Relaxed point defects in InP6N11 (C2/m)

Each is one defect in a periodic cell, named by the atoms that it adds and removes. Nearby atoms may have rearranged, and its site needn't be the most stable one. Unless it was free, the lattice is the bulk crystal's, which may come from another functional.

One interstitial H atom (HIn4N44P24, charge +1), loosely relaxed in r2SCAN+rVV10:
73
Lattice="4.9707 -8.3169 0.1334 -4.9707 -8.3169 -0.1334 -3.2318 0 -9.2229" pbc="T T T"
In -5.704 -8.316 -9.267
In -0.733 -8.319 -9.132
N -6.665 -9.869 -7.979
N -6.66 -6.755 -7.973
N -4.194 -14.031 -7.943
N -4.191 -10.918 -7.944
N -4.178 -5.724 -7.939
N -4.176 -2.592 -7.94
N -1.691 -9.88 -7.839
N -1.692 -6.764 -7.846
N -1.363 -12.475 -7.686
N -3.855 -8.326 -7.648
N -1.378 -4.157 -7.607
N 1.115 -8.304 -7.515
P -5.691 -5.58 -7.363
P -3.212 -15.171 -7.287
P -5.699 -11.032 -7.349
P -3.214 -9.777 -7.287
P -3.212 -6.874 -7.277
P -3.215 -1.441 -7.278
P -0.717 -11.053 -7.23
P -0.731 -5.599 -7.215
N -3.05 -14.716 -5.714
N -3.048 -10.231 -5.713
N -3.066 -6.489 -5.698
N -3.063 -1.823 -5.697
N -0.564 -14.144 -5.619
N -0.566 -10.806 -5.621
N -0.577 -5.927 -5.602
N -0.576 -2.385 -5.604
N -1.654 -16.571 -4.813
N -1.652 -8.381 -4.821
P -1.577 -15.033 -4.641
P -4.093 -10.864 -4.618
P -1.578 -9.919 -4.641
P -1.615 -6.846 -4.641
P -4.07 -5.685 -4.641
P -1.619 -1.472 -4.639
P 0.903 -10.948 -4.508
P 0.877 -5.77 -4.483
H -0.52 -4.161 -4.361
N 0.897 -12.475 -4.265
N 0.494 -4.159 -4.18
N -5.077 -9.934 -3.665
N -5.103 -6.593 -3.676
N -2.612 -14.156 -3.618
N -2.614 -10.799 -3.619
N -2.596 -6.014 -3.58
N -2.599 -2.309 -3.581
N -0.129 -10.04 -3.541
N -0.109 -6.703 -3.533
P -2.481 -11.045 -1.99
P -2.471 -5.613 -2.001
P 0.007 -15.194 -1.934
P 2.502 -11.023 -1.866
P 0.005 -9.757 -1.934
P 0.01 -6.914 -1.908
P 2.487 -5.589 -1.857
P 0.007 -1.405 -1.908
N -1.848 -12.476 -1.553
N -4.323 -8.298 -1.598
N -1.827 -4.16 -1.623
N 0.65 -8.337 -1.464
N -1.524 -9.865 -1.386
N 0.974 -14.028 -1.31
N 0.977 -10.922 -1.31
N -1.503 -6.764 -1.34
N 3.447 -6.768 -1.253
N 0.966 -5.723 -1.31
N 0.968 -2.593 -1.309
N 3.466 -9.87 -1.206
In 0.024 -12.475 -0.01
In 0.002 -4.158 -0.009

One interstitial H atom (HIn4N44P24, charge -1), loosely relaxed in r2SCAN+rVV10:
73
Lattice="4.9707 -8.3169 0.1334 -4.9707 -8.3169 -0.1334 -3.2318 0 -9.2229" pbc="T T T"
In -3.179 -12.489 -9.178
In -3.185 -4.079 -9.123
N -6.648 -9.968 -8.163
N -6.685 -6.695 -8.086
N -4.174 -14.009 -7.908
N -4.15 -10.928 -7.908
N -1.681 -9.868 -7.868
N -1.694 -6.753 -7.874
N -4.168 -5.72 -7.908
N -4.119 -2.523 -7.88
N -3.84 -8.322 -7.752
N 1.016 -8.271 -7.706
N -1.319 -12.453 -7.592
N -1.358 -4.163 -7.582
P -5.693 -11.011 -7.382
P -5.698 -5.61 -7.359
P -3.208 -15.222 -7.307
P -3.191 -9.749 -7.298
P -3.201 -6.894 -7.297
P -0.656 -10.991 -7.222
P -0.721 -5.609 -7.216
P -3.082 -1.223 -7.205
H -2.25 -0.155 -6.59
N -5.554 -10.551 -5.804
N -5.556 -6.102 -5.794
N -3.056 -9.988 -5.686
N -3.063 -6.652 -5.685
N -0.576 -10.636 -5.63
N 1.895 -6.57 -5.566
N -0.583 -5.999 -5.635
N 1.909 -10.128 -5.521
N -4.119 -12.435 -4.923
N -4.164 -4.228 -4.89
P -4.091 -10.895 -4.734
P -4.101 -5.763 -4.719
P -1.648 -15.141 -4.577
P 0.877 -11.009 -4.582
P -1.585 -9.852 -4.575
P -1.587 -6.791 -4.571
P 0.885 -5.655 -4.591
P -1.659 -1.545 -4.571
N -1.603 -8.322 -4.321
N 3.136 -8.338 -4.123
N -5.092 -10.083 -3.682
N -5.098 -6.59 -3.678
N -2.598 -14.13 -3.624
N -2.607 -10.773 -3.624
N -2.612 -5.876 -3.613
N -2.591 -2.559 -3.604
N -0.108 -10.184 -3.513
N -0.117 -6.464 -3.519
P -2.466 -11.048 -2.017
P -2.473 -5.602 -2.005
P 0.014 -1.454 -1.955
P 0.009 -15.206 -1.948
P 2.508 -11.076 -1.861
P 0.027 -9.776 -1.942
P 0.027 -6.861 -1.939
P 2.498 -5.577 -1.874
N -4.325 -8.328 -1.662
N -1.824 -12.47 -1.561
N 0.661 -8.319 -1.553
N -1.834 -4.185 -1.534
N -1.498 -9.879 -1.389
N -1.502 -6.772 -1.383
N 0.97 -14.032 -1.324
N 0.997 -10.922 -1.271
N 3.468 -9.897 -1.259
N 3.461 -6.751 -1.258
N 0.988 -5.705 -1.28
N 0.978 -2.628 -1.344
In -2.449 -8.327 -0.075
In 2.533 -8.326 0.057

One interstitial H atom (HIn4N44P24, atomic moments summing to 0.7 μB), loosely relaxed in r2SCAN+rVV10:
73
Lattice="4.9707 -8.3169 0.1334 -4.9707 -8.3169 -0.1334 -3.2318 0 -9.2229" pbc="T T T"
In -3.214 -4.151 -9.172
In -3.22 -12.541 -9.13
N -6.702 -9.932 -8.063
N -6.669 -6.677 -8.13
N -4.146 -14.1 -7.865
N -4.191 -10.919 -7.903
N -1.719 -9.88 -7.861
N -1.7 -6.774 -7.855
N -4.175 -5.712 -7.901
N -4.185 -2.622 -7.887
N 0.999 -8.354 -7.707
N -3.87 -8.315 -7.74
N -1.376 -12.466 -7.591
N -1.348 -4.187 -7.589
P -5.717 -11.037 -7.356
P -5.712 -5.604 -7.373
P -3.229 -9.744 -7.292
P -3.213 -6.89 -7.288
P -3.232 -1.4 -7.297
P -3.132 -15.38 -7.229
P -0.737 -11.022 -7.21
P -0.692 -5.643 -7.211
H -2.26 -16.491 -6.62
N -5.589 -10.576 -5.782
N -5.58 -6.038 -5.79
N -3.089 -9.995 -5.676
N -3.088 -6.646 -5.675
N -0.61 -10.64 -5.626
N -0.6 -6.004 -5.614
N 1.865 -10.007 -5.538
N 1.879 -6.573 -5.509
N -4.151 -12.439 -4.935
N -4.096 -4.184 -4.942
P -4.109 -10.894 -4.712
P -4.101 -5.724 -4.719
P -1.656 -15.064 -4.559
P 0.856 -10.962 -4.579
P -1.622 -9.854 -4.562
P -1.623 -6.794 -4.566
P 0.838 -5.667 -4.566
P -1.666 -1.528 -4.571
N -1.641 -8.324 -4.315
N 3.203 -8.3 -4.12
N -5.131 -10.09 -3.668
N -5.129 -6.524 -3.671
N -2.632 -14.102 -3.594
N -2.649 -10.783 -3.611
N -2.64 -5.869 -3.609
N -2.642 -2.493 -3.611
N -0.154 -10.181 -3.507
N -0.151 -6.472 -3.5
P -2.504 -11.044 -1.994
P -2.501 -5.593 -2
P -0.017 -15.187 -1.94
P 2.466 -11.064 -1.858
P -0.012 -9.781 -1.928
P -0.006 -6.871 -1.924
P -0.027 -1.438 -1.936
P 2.469 -5.569 -1.846
N -4.355 -8.316 -1.671
N -1.854 -4.171 -1.554
N -1.867 -12.462 -1.528
N 0.627 -8.327 -1.542
N -1.541 -9.871 -1.378
N -1.532 -6.761 -1.374
N 0.946 -14.022 -1.317
N 0.955 -10.935 -1.271
N 0.959 -5.72 -1.261
N 0.941 -2.606 -1.31
N 3.425 -9.887 -1.248
N 3.436 -6.746 -1.249
In -2.468 -8.318 -0.073
In 2.489 -8.315 0.057
